Relaxed point defects in BaBiO3 (C2/m)

Each is one defect in a periodic cell, named by the atoms that it adds and removes. Nearby atoms may have rearranged, and its site needn't be the most stable one. Unless it was free, the lattice is the bulk crystal's, which may come from another functional.

One O vacancy (Ba12Bi12O35), relaxed in r2SCAN:
59
Lattice="3.4624 0 10.1275 -7.1783 0 10.1286 8.7827 -9.2256 10.1269" pbc="T T T"
Ba -0.063 0 3.743
O -1.562 0 6.035
O 1.048 -1.489 6.531
Bi -0.03 0 7.539
O 4.144 -4.451 8.628
O -1.081 -1.487 8.606
Ba -3.482 0 8.648
Ba 1.69 -3.038 8.802
O 1.538 0 9.223
Bi -1.916 -3.029 10.121
O 5.527 -6.081 11.085
O 0.207 -3.145 11.085
Ba 5.144 -3.255 11.448
Ba -0.079 0 11.396
O 8.148 -7.598 11.554
O 2.712 -4.648 11.631
O 2.827 -1.628 11.554
O -2.332 -1.528 11.586
Bi -3.698 0 12.52
Bi 6.995 -6.155 12.623
Bi 1.675 -3.07 12.623
O 5.938 -7.682 13.637
O 0.618 -1.543 13.637
O 5.822 -4.731 13.703
O 0.502 -4.494 13.703
O -4.855 -1.598 13.668
Ba 3.456 -6.213 13.843
Ba -1.864 -3.012 13.844
O -2.295 0 14.073
O 3.122 -3.13 14.171
Bi -0.098 -6.132 15.14
Bi 5.222 -3.094 15.139
Bi -0.128 0 15.134
O 2.005 -6.116 16.077
O -3.315 -3.109 16.078
Ba -3.73 0 16.331
Ba 6.982 -6.084 16.458
Ba 1.662 -3.142 16.458
O 4.526 -7.659 16.652
O 9.83 -7.736 16.658
O -0.795 -1.566 16.652
O 4.607 -4.725 16.868
O -0.713 -4.501 16.868
Bi 3.392 -6.21 17.717
Bi -1.929 -3.015 17.718
O 2.104 -7.719 18.549
O -3.217 -1.506 18.55
O 7.702 -7.739 18.733
O 2.286 -4.775 18.756
Ba -0.168 -6.187 18.93
O 4.718 -6.536 19.385
O -0.603 -2.69 19.386
Bi -3.68 0 20.113
Bi 6.867 -6.197 20.248
Ba 3.286 -5.971 21.576
O 6.451 -7.698 21.713
O 0.854 -4.578 21.759
O 3.928 -7.627 23.795
O 1.264 -6.096 24.299
